Relaxed structures from a DFT study of the gas-phase protolysis Si(CH3)3(N(CH3)2) + HCOOH → Si(CH3)3(OCHO) + HN(CH3)2

They can include metastable forms and fragments. Learned potentials proposed many of the starting structures.

The reactants' complex (6 C, 17 H, 1 N, 2 O and 1 Si atoms, singlet), relaxed in ωB97X-D3(BJ):
27
pbc="F F F"
C 1.249 -1.486 -0.087
H 1.821 -1.045 -0.917
H 0.933 -2.497 -0.39
H 1.918 -1.575 0.789
N 0.066 -0.669 0.202
C -0.736 -1.275 1.269
H -0.174 -1.354 2.219
H -1.64 -0.676 1.451
H -1.051 -2.286 0.965
Si 0.336 1.073 0.326
C -1.334 1.896 0.468
H -1.215 2.988 0.375
H -2.006 1.561 -0.338
H -1.823 1.699 1.434
C 1.39 1.475 1.818
H 2.376 0.987 1.757
H 1.559 2.561 1.893
H 0.907 1.148 2.752
C 1.186 1.627 -1.24
H 0.638 1.277 -2.13
H 1.216 2.728 -1.274
H 2.224 1.268 -1.309
O -1.386 -3.138 -1.544
C -1.744 -2.2 -2.218
H -2.371 -2.316 -3.127
O -1.461 -0.928 -1.994
H -0.878 -0.843 -1.152
